Relaxed surfaces of SrFe2Ni3 (P6/mmm)

Miller indices refer to the conventional cell with roughly a = 5.2 Å, c = 3.8 Å. A slab's termination, or an adsorbate's site, needn't be the most stable one. Unless it was free, the lattice is the bulk crystal's, which may come from another functional.

A (11-21) slab (20 Fe, 30 Ni and 10 Sr atoms, net moment 76.6 μB), relaxed in r2SCAN:
60
Lattice="6.4612 0 0 -0.2738 12.9195 0 0 0 26.1639" pbc="T T F"
Ni 6.296 0.172 8.072
Sr 3.971 2.319 8.162
Sr 4.141 8.695 8.317
Fe 1.946 6.519 8.843
Fe -0.18 10.901 8.847
Ni 0.855 2.155 8.922
Fe 6.269 4.333 8.857
Ni 4.09 5.393 8.918
Ni 0.911 8.723 8.918
Ni 4.057 11.995 8.919
Fe 1.778 12.9 8.852
Ni 1.992 4.326 9.816
Ni 1.97 10.775 9.857
Ni 3.231 0.003 10.949
Fe 2.178 2.15 10.867
Fe 4.207 4.201 10.872
Ni 3.098 6.448 10.917
Sr 6.296 6.484 10.917
Fe 2.084 8.598 10.881
Ni -0.185 9.686 10.922
Fe 4.115 10.694 10.875
Sr 6.427 0.04 10.999
Ni 6.387 3.225 10.953
Ni 4.289 2.113 12.012
Ni 4.191 8.565 11.971
Ni 2.168 1.047 13.091
Fe 0 2.135 13.109
Sr 2.108 4.262 13.082
Ni 5.339 4.262 13.082
Fe 4.216 6.389 13.055
Ni 2.048 7.477 13.073
Fe -0.103 8.578 13.06
Sr 1.971 10.722 13.082
Ni 5.202 10.722 13.082
Fe 4.046 12.865 13.104
Ni -0.073 6.411 14.151
Ni -0.249 12.878 14.193
Sr 4.382 2.04 15.247
Ni 1.118 2.076 15.247
Ni 4.291 5.298 15.21
Ni 0.985 8.521 15.215
Sr 4.25 8.483 15.165
Ni 4.127 11.757 15.242
Fe 0.009 4.322 15.292
Fe 2.038 6.374 15.296
Fe -0.173 10.749 15.289
Fe 1.859 12.845 15.283
Ni 2.224 4.198 16.348
Ni 1.972 10.668 16.307
Ni 0.126 3.131 17.245
Ni 3.361 6.369 17.242
Ni -0.115 9.448 17.245
Ni 3.032 12.721 17.246
Fe 2.27 2.005 17.321
Fe 4.409 4.191 17.306
Fe 2.164 8.543 17.312
Fe 4.123 10.542 17.317
Sr -0.199 12.748 17.846
Sr 0.245 6.205 18.002
Ni 4.381 8.352 18.092

A (10-10) slab (6 Fe, 9 Ni and 3 Sr atoms, net moment 22.8 μB), relaxed in r2SCAN with the first 6 atoms held:
18
Lattice="3.8086 0 0 0 5.2194 0 0 0 27.4536" pbc="T T F"
Ni 1.904 0 12.22
Sr 0 2.61 12.22
Fe 0 0 13.727
Ni 1.904 1.305 14.48
Ni 1.904 3.915 14.48
Fe 0 2.61 15.233
Sr 0 0 7.484
Ni 1.904 2.61 7.918
Fe 0 2.61 9.251
Ni 1.904 1.275 9.959
Ni 1.904 3.944 9.959
Fe 0 0 10.671
Sr 0 0 16.731
Ni 1.904 2.61 16.752
Fe 0 2.61 18.448
Ni 1.904 1.259 18.919
Ni 1.904 3.96 18.919
Fe 0 0 19.714

A (21-32) slab (18 Fe, 27 Ni and 9 Sr atoms, net moment 69.4 μB), relaxed in r2SCAN with the first 18 atoms held:
54
Lattice="6.4612 0 0 1.9712 10.9356 0 0 0 26.4212" pbc="T T F"
Ni 3.094 6.333 11.515
Sr 6.324 6.333 11.515
Fe 1.971 8.444 11.939
Ni 2.04 4.032 12.151
Ni 6.256 9.5 12.151
Fe 4.079 10.556 12.363
Ni 0.986 1.731 12.787
Sr 4.216 1.731 12.787
Fe 6.324 3.842 13.211
Ni 4.148 4.898 13.423
Ni 1.903 10.366 13.423
Fe 1.971 5.953 13.634
Sr 4.079 8.064 14.058
Ni 7.31 8.064 14.058
Fe 6.187 10.176 14.482
Ni 2.04 0.296 14.694
Ni 6.256 5.763 14.694
Fe 6.324 1.351 14.906
Sr 3.958 9.224 7.532
Ni 7.263 9.038 7.875
Fe 4.352 0.314 8.196
Sr 2.247 4.669 8.416
Ni 2.212 1.426 8.483
Ni 6.365 6.9 8.51
Fe 6.504 2.479 8.622
Ni 5.465 4.638 9.07
Fe 4.256 6.724 9.49
Ni 4.319 2.309 9.551
Ni 2.049 7.735 9.584
Fe 6.224 8.837 9.838
Ni 3.209 0.001 10.244
Sr 6.45 0.002 10.275
Fe 2.115 2.215 10.626
Ni 6.399 3.188 10.879
Ni 4.108 8.656 10.866
Fe 4.156 4.236 11.015
Sr 1.948 3.499 15.295
Ni 5.194 3.483 15.322
Fe 4.146 5.57 15.802
Ni 4.155 1.161 15.919
Ni 1.913 6.643 15.935
Fe 6.215 7.6 16.168
Ni 5.027 9.803 16.603
Sr 8.149 9.985 16.901
Fe 2.085 1.006 17.058
Ni 6.31 2.179 17.112
Ni 3.984 7.486 17.262
Fe 4.034 3.001 17.381
Ni 2.849 5.133 17.709
Ni 1.826 3.02 18.193
Fe 1.847 7.238 18.209
Ni 6.137 8.21 18.313
Sr 5.958 5.16 18.477
Fe 4.131 9.331 18.688

A (20-21) slab (24 Fe, 36 Ni and 12 Sr atoms, net moment 91.6 μB), relaxed in r2SCAN:
72
Lattice="9.2338 0 0 -2.9502 10.0131 0 0 0 27.0616" pbc="T T F"
Sr 6.192 9.995 7.513
Fe 3.115 3.61 8.466
Fe 1.715 8.698 8.451
Ni 6.208 0.489 8.838
Ni 0.848 2.837 8.827
Ni 5.39 2.931 8.825
Ni 4.578 5.488 8.828
Ni 3.959 7.925 8.829
Ni -0.689 8.097 8.825
Fe 7.719 2.38 9.027
Fe 6.283 7.199 9.03
Sr 1.301 5.839 9.101
Sr 3.165 0.921 9.565
Fe 6.356 4.608 10.135
Fe 4.827 9.565 10.297
Ni 0.091 1.359 10.599
Ni -0.637 3.9 10.629
Ni 3.976 3.904 10.645
Ni -1.38 6.402 10.627
Ni -2.135 8.909 10.6
Ni 2.496 8.88 10.655
Fe 1.686 3.258 10.939
Fe 0.229 8.19 10.944
Sr 6.298 1.875 11.608
Sr 4.749 6.819 11.571
Fe 1.673 0.49 12.215
Fe 0.251 5.519 12.156
Ni 7.126 4.825 12.546
Ni 3.237 2.312 12.552
Ni 2.505 4.826 12.56
Ni 1.769 7.316 12.561
Ni 1.022 9.822 12.555
Ni 5.649 9.821 12.575
Fe 4.809 4.134 12.896
Fe 3.341 9.148 12.894
Sr 0.207 2.798 13.539
Sr -1.299 7.762 13.523
Fe 4.801 1.413 14.168
Fe 3.332 6.426 14.166
Ni 2.493 0.739 14.486
Ni 7.12 0.738 14.507
Ni 6.373 3.245 14.501
Ni 1.016 5.736 14.516
Ni 5.637 5.735 14.502
Ni 4.905 8.249 14.509
Fe 0.185 0.057 14.846
Fe -1.342 5.042 14.906
Sr 3.393 3.741 15.49
Sr 1.844 8.686 15.454
Fe 7.913 2.37 16.117
Fe 6.456 7.303 16.123
Ni 5.646 1.68 16.406
Ni 0.288 4.159 16.434
Ni -0.455 6.661 16.433
Ni 4.166 6.656 16.416
Ni 1.043 1.652 16.462
Ni -1.183 9.202 16.462
Fe 3.315 0.996 16.765
Fe 1.786 5.953 16.926
Sr 4.977 9.64 17.497
Fe 1.859 3.361 18.032
Sr 6.841 4.722 17.96
Fe 0.423 8.181 18.034
Ni 4.884 0.058 18.223
Ni -0.403 2.463 18.236
Ni 4.183 2.636 18.233
Ni 3.564 5.073 18.233
Ni 2.751 7.629 18.237
Ni -1.94 7.724 18.235
Fe 6.427 1.863 18.611
Fe 5.027 6.951 18.595
Sr 1.95 0.566 19.548

A (11-21) slab (10 Fe, 15 Ni and 5 Sr atoms, net moment 38.3 μB), relaxed in r2SCAN with the first 12 atoms held:
30
Lattice="6.4612 0 0 0.1369 6.4597 0 0 0 25.0875" pbc="T T F"
Ni 0.068 0.067 10.929
Fe 2.245 0.089 12.006
Ni 4.422 1.166 12.006
Fe 0.137 2.243 12.006
Ni 1.259 4.396 12.006
Sr 4.49 4.396 12.006
Ni 2.313 2.265 13.082
Sr 0.137 0.134 14.158
Ni 3.368 0.134 14.158
Fe 4.49 2.287 14.158
Ni 0.205 3.364 14.158
Fe 2.382 4.441 14.158
Sr 0.036 0.035 7.273
Fe 4.296 2.126 7.79
Fe 2.217 4.25 7.79
Ni 6.462 3.254 7.852
Ni 3.391 6.391 7.852
Ni 4.393 4.301 8.763
Fe 4.429 0.037 9.81
Fe 0.13 4.427 9.81
Sr 2.202 2.156 9.87
Ni 5.467 2.185 9.858
Ni 2.3 5.42 9.858
Ni 4.524 4.429 15.234
Ni 5.703 2.27 16.179
Ni 2.391 5.653 16.179
Fe 4.513 0.086 16.287
Fe 0.182 4.51 16.287
Sr 2.561 2.507 16.824
Ni 0.277 0.271 17.044

A (21-31) slab (14 Fe, 21 Ni and 7 Sr atoms, net moment 54.1 μB), relaxed in r2SCAN with the first 14 atoms held:
42
Lattice="6.4612 0 0 2.3819 8.9213 0 0 0 25.7919" pbc="T T F"
Fe 4.49 6.832 11.337
Ni 2.313 5.787 11.597
Fe 6.598 4.742 11.857
Sr 2.245 2.652 12.376
Ni 5.476 2.652 12.376
Ni 6.667 7.113 12.376
Fe 4.353 0.563 12.896
Ni 4.558 8.439 13.156
Fe 2.382 7.395 13.416
Ni 6.53 0.844 13.935
Sr 4.49 5.305 13.935
Ni 7.721 5.305 13.935
Fe 6.598 3.215 14.455
Ni 4.422 2.17 14.715
Sr 4.155 3.489 7.433
Ni 1.05 3.486 7.915
Ni 2.26 8.068 8.008
Fe 6.486 1.458 8.311
Ni 4.318 0.451 8.625
Fe 4.438 8.446 8.778
Sr 6.571 6.225 8.988
Ni 2.21 1.809 9.298
Ni 3.319 6.295 9.315
Fe 2.279 4.17 9.831
Ni 6.515 3.151 10.054
Fe 4.364 2.115 10.278
Ni 4.446 4.474 10.759
Ni 5.603 8.907 10.834
Sr 8.824 8.905 10.876
Fe 2.172 1.12 15.01
Ni 2.269 3.482 15.488
Ni 3.516 7.954 15.478
Sr 6.831 8.009 15.492
Fe 2.421 5.746 16.136
Ni 6.641 4.835 16.208
Fe 4.407 3.871 16.479
Ni 3.335 1.739 16.893
Ni 4.703 6.242 16.965
Sr 6.585 1.88 17.461
Fe 4.718 8.569 17.46
Ni 2.597 7.43 17.667
Fe 6.93 6.303 17.955

A (10-11) slab (8 Fe, 12 Ni and 4 Sr atoms, net moment 31.1 μB), relaxed in r2SCAN with the first 8 atoms held:
24
Lattice="5.2194 0 0 2.6097 5.9107 0 0 0 26.0793" pbc="T T F"
Fe 5.219 4.759 11.583
Ni 2.61 1.227 12.069
Fe 2.61 3.606 12.554
Sr 5.219 2.454 13.525
Ni 3.915 5.409 13.525
Ni 6.524 5.409 13.525
Fe 2.61 1.302 14.496
Ni 2.61 3.681 14.981
Sr 2.61 3.558 7.442
Ni 1.313 0.498 7.878
Ni 3.906 0.498 7.878
Fe 5.219 2.269 8.749
Ni 5.219 4.669 9.123
Fe 2.61 1.219 9.642
Ni 3.905 2.981 10.595
Ni 6.534 2.981 10.595
Sr 2.61 5.885 10.622
Fe 5.219 0.136 15.401
Ni 1.294 1.977 16.432
Ni 3.925 1.977 16.432
Sr 5.219 5.008 16.624
Fe 2.61 3.655 17.407
Ni 5.219 0.162 17.658
Fe 5.219 2.407 18.314

A (10-12) slab (24 Fe, 36 Ni and 12 Sr atoms, net moment 95.2 μB), relaxed in r2SCAN:
72
Lattice="9.8097 0 0 0 10.4387 0 0 0 25.9295" pbc="T T F"
Sr 0.255 0 7.723
Ni 4.718 0 7.871
Fe 8.648 2.929 8.366
Fe 8.648 7.51 8.366
Ni 2.828 1.317 8.72
Ni 2.828 9.122 8.72
Ni 2.644 3.939 8.775
Fe 7.6 5.219 8.764
Ni 2.644 6.5 8.775
Fe 6.905 0 8.93
Sr 5.605 2.78 9.057
Sr 5.605 7.659 9.057
Ni 0.794 2.554 9.53
Ni 0.794 7.885 9.53
Fe 4.308 0 10.08
Fe 4.112 5.219 10.125
Ni 8.442 1.31 10.186
Ni 8.442 9.129 10.186
Ni 8.487 3.899 10.436
Ni 8.487 6.54 10.436
Fe 2.938 2.625 10.667
Fe 2.938 7.814 10.667
Ni 6.375 5.219 11.062
Sr 1.508 0 11.25
Ni 6.396 0 11.211
Sr 1.37 5.219 11.211
Fe 0.075 2.557 11.823
Fe 0.075 7.882 11.823
Ni 4.35 1.3 12.081
Ni 4.345 3.907 12.083
Ni 4.345 6.532 12.083
Ni 4.35 9.139 12.081
Fe 8.513 0 12.317
Fe 8.434 5.219 12.462
Ni 2.218 2.619 12.965
Sr 7.123 2.581 12.965
Ni 2.218 7.82 12.965
Sr 7.123 7.858 12.965
Fe 5.812 5.219 13.468
Fe 5.733 0 13.613
Ni 0.086 1.3 13.849
Ni 0.091 3.907 13.846
Ni 0.091 6.532 13.846
Ni 0.086 9.139 13.849
Fe 4.361 2.557 14.107
Fe 4.361 7.882 14.107
Sr 2.928 0 14.68
Ni 7.85 0 14.719
Sr 3.066 5.219 14.718
Ni 7.87 5.219 14.867
Fe 1.498 2.625 15.263
Fe 1.498 7.814 15.263
Ni 5.759 3.899 15.494
Ni 5.759 6.54 15.494
Ni 5.803 1.31 15.743
Ni 5.803 9.129 15.743
Fe 0.128 0 15.85
Fe 0.324 5.219 15.804
Ni 3.642 2.554 16.399
Ni 3.642 7.885 16.399
Sr 8.641 2.78 16.872
Sr 8.641 7.659 16.872
Fe 7.341 0 17
Ni 1.608 1.317 17.21
Ni 1.792 3.939 17.154
Fe 6.646 5.219 17.166
Ni 1.792 6.5 17.154
Ni 1.608 9.122 17.21
Fe 5.598 2.929 17.563
Fe 5.598 7.51 17.563
Ni 9.527 0 18.058
Sr 4.181 0 18.206

A (20-21) slab (12 Fe, 18 Ni and 6 Sr atoms, net moment 45.8 μB), relaxed in r2SCAN with the first 14 atoms held:
36
Lattice="5.2194 0 0 2.6097 8.8574 0 0 0 26.4138" pbc="T T F"
Fe 2.61 2.506 10.939
Sr 5.219 6.551 11.587
Fe 5.219 1.738 12.235
Ni 1.305 3.76 12.559
Ni 3.915 3.76 12.559
Ni 2.61 8.188 12.559
Fe 2.61 5.782 12.883
Sr 2.61 0.969 13.531
Fe 5.219 5.013 14.179
Ni 5.219 2.606 14.503
Ni 3.915 7.035 14.503
Ni 6.524 7.035 14.503
Fe 5.219 0.2 14.827
Sr 2.61 4.244 15.474
Sr 2.61 8.803 7.496
Fe 2.611 4.028 8.423
Ni 2.61 1.601 8.78
Ni 3.919 6.053 8.782
Ni 6.52 6.053 8.782
Fe 5.22 8.063 9.068
Sr 5.22 3.288 9.528
Fe 2.609 7.333 10.267
Ni 1.274 0.486 10.59
Ni 3.945 0.486 10.59
Ni 2.61 4.9 10.626
Fe 5.219 8.255 16.085
Ni 1.311 1.459 16.431
Ni 3.909 1.458 16.431
Ni 5.219 5.892 16.409
Fe 5.22 3.39 16.899
Sr 2.609 7.717 17.701
Fe 2.609 2.726 18.062
Ni 2.61 0.269 18.177
Ni 3.854 4.797 18.194
Ni 6.584 4.797 18.194
Fe 5.218 6.671 18.626

A (30-31) slab (16 Fe, 24 Ni and 8 Sr atoms, net moment 61.5 μB), relaxed in r2SCAN with the first 18 atoms held:
48
Lattice="5.2194 0 0 2.6097 12.2874 0 0 0 25.9079" pbc="T T F"
Ni 1.305 0.939 11.203
Ni 3.915 0.939 11.203
Fe 2.61 2.987 11.203
Sr 5.219 7.083 11.203
Fe 2.61 11.179 11.203
Ni 2.61 8.854 11.903
Fe 5.219 2.433 12.604
Ni 1.305 4.481 12.604
Ni 3.915 4.481 12.604
Fe 2.61 6.529 12.604
Sr 5.219 10.625 12.604
Ni 5.219 0.108 13.304
Sr 2.61 1.879 14.005
Fe 5.219 5.975 14.005
Ni 3.915 8.022 14.005
Ni 6.524 8.022 14.005
Fe 2.61 10.07 14.005
Ni 5.219 3.65 14.705
Ni 5.219 10.45 7.968
Sr 2.61 12.234 8.133
Fe 5.219 8.125 8.434
Fe 2.61 4.064 8.488
Ni 3.942 6.078 8.585
Ni 6.497 6.078 8.585
Ni 2.61 1.752 9.219
Sr 5.219 3.505 9.712
Fe 2.61 7.688 9.654
Ni 3.903 9.692 9.814
Ni 6.536 9.692 9.814
Fe 5.219 11.75 9.871
Ni 2.61 5.3 10.537
Sr 2.61 5.41 15.382
Fe 5.219 9.51 15.401
Ni 3.887 11.57 15.417
Ni 6.552 11.57 15.417
Fe 5.219 1.315 15.46
Ni 5.219 7.193 16.065
Fe 2.61 0.768 16.73
Ni 1.324 2.804 16.8
Ni 3.895 2.804 16.8
Sr 2.61 9.003 16.909
Fe 5.219 4.79 16.961
Ni 5.219 10.759 17.386
Ni 3.877 6.396 18.006
Ni 6.562 6.396 18.006
Fe 2.61 4.34 18.148
Fe 5.219 8.412 18.109
Sr 5.219 0.341 18.431

A (11-20) slab (8 Fe, 12 Ni and 4 Sr atoms, net moment 30.9 μB), relaxed in r2SCAN:
24
Lattice="3.8086 0 0 0 9.0402 0 0 0 25.8387" pbc="T T F"
Ni 1.904 2.47 7.934
Sr 0 0.043 8.703
Fe 0 3.14 9.076
Fe 0 5.872 9.117
Ni 1.904 4.529 9.249
Ni 1.904 2.216 10.323
Ni 1.904 6.745 10.297
Fe 0 1.456 11.532
Fe 0 7.531 11.475
Ni 1.904 9.004 11.486
Sr 0 4.48 11.765
Ni 1.904 2.231 12.927
Ni 1.904 6.752 12.912
Sr 0 9 14.074
Fe 0 5.976 14.307
Fe 0 3.011 14.363
Ni 1.904 4.484 14.353
Ni 1.904 2.225 15.542
Ni 1.904 6.736 15.515
Ni 1.904 0.009 16.59
Fe 0 1.352 16.722
Fe 0 7.661 16.763
Sr 0 4.564 17.136
Ni 1.904 6.99 17.904

A (31-40) slab (18 Fe, 27 Ni and 9 Sr atoms, net moment 69.4 μB), relaxed in r2SCAN with the first 21 atoms held:
54
Lattice="3.8086 0 0 0 18.8186 0 0 0 26.4739" pbc="T T F"
Fe 0 13.028 11.252
Ni 1.904 7.6 11.461
Ni 1.904 17.009 11.461
Fe 0 2.171 11.67
Ni 1.904 0.724 12.088
Sr 0 10.133 12.088
Fe 0 18.095 12.506
Ni 1.904 3.257 12.715
Ni 1.904 12.666 12.715
Fe 0 7.238 12.924
Ni 1.904 5.79 13.341
Sr 0 15.2 13.341
Fe 0 4.343 13.759
Ni 1.904 8.324 13.968
Ni 1.904 17.733 13.968
Fe 0 12.305 14.177
Sr 0 1.448 14.595
Ni 1.904 10.857 14.595
Fe 0 9.409 15.013
Ni 1.904 3.981 15.222
Ni 1.904 13.39 15.222
Ni 1.904 2.162 7.845
Ni 1.904 11.174 7.937
Fe 0 5.83 8
Sr 0 13.783 8.14
Ni 1.904 4.506 8.519
Fe 0 3.096 8.776
Ni 1.904 6.86 9.057
Fe 0 10.784 9.198
Ni 1.904 16.157 9.164
Sr 0 18.77 9.29
Ni 1.904 9.383 9.631
Fe 0 8.025 9.824
Ni 1.904 2.528 10.239
Ni 1.904 11.964 10.205
Fe 0 15.869 10.476
Ni 1.904 14.426 10.838
Sr 0 5.12 10.91
Fe 0 17.394 15.498
Sr 0 6.45 15.753
Ni 1.904 16.007 15.867
Fe 0 14.527 16.189
Ni 1.904 9.024 16.466
Ni 1.904 18.487 16.541
Fe 0 3.557 16.871
Ni 1.904 2.171 17.013
Sr 0 11.656 17.314
Fe 0 0.812 17.48
Ni 1.904 14.235 17.513
Ni 1.904 4.704 17.626
Fe 0 8.46 17.877
Ni 1.904 7.086 18.088
Sr 0 16.492 18.485
Fe 0 5.747 18.672
